Relaxed crystal structures

CeOs2 (P63/mmc), relaxed in r2SCAN:
{"group": "P6_3/mmc", "cell": {"a": 5.301, "c": 8.985}, "sites": [["Ce", "4f", "1/3", "2/3", 0.0704], ["Os", "2a", 0, 0, 0], ["Os", "6h", 0.8297, 0.6594, 0.25]]}

TiFe2 (P63/mmc), no spin, relaxed in r2SCAN:
{"group": "P6_3/mmc", "cell": {"a": 4.63, "c": 7.7}, "sites": [["Ti", "4f", "1/3", "2/3", 0.0668], ["Fe", "2a", 0, 0, 0], ["Fe", "6h", 0.8279, 0.6558, 0.25]]}

NbCo2 (P63/mmc), relaxed in r2SCAN:
{"group": "P6_3/mmc", "cell": {"a": 4.792, "c": 7.901}, "sites": [["Nb", "4f", "1/3", "2/3", 0.0598], ["Co", "2a", 0, 0, 0], ["Co", "6h", 0.8309, 0.6618, 0.25]]}

TaCo2 (P63/mmc), relaxed in r2SCAN:
{"group": "P6_3/mmc", "cell": {"a": 4.784, "c": 7.765}, "sites": [["Ta", "4f", "1/3", "2/3", 0.0585], ["Co", "2a", 0, 0, 0], ["Co", "6h", 0.8298, 0.6596, 0.25]]}

Mg2CoNi3 (P63/mmc), relaxed in r2SCAN:
{"group": "P6_3/mmc", "cell": {"a": 4.828, "c": 7.693}, "sites": [["Mg", "4f", "1/3", "2/3", 0.0637], ["Co", "2a", 0, 0, 0], ["Ni", "6h", 0.8308, 0.6616, 0.25]]}

Mg2CoNi3 (P63/mmc), no spin, relaxed in r2SCAN:
{"group": "P6_3/mmc", "cell": {"a": 4.744, "c": 7.786}, "sites": [["Mg", "4f", "1/3", "2/3", 0.0629], ["Co", "2a", 0, 0, 0], ["Ni", "6h", 0.8322, 0.6644, 0.25]]}
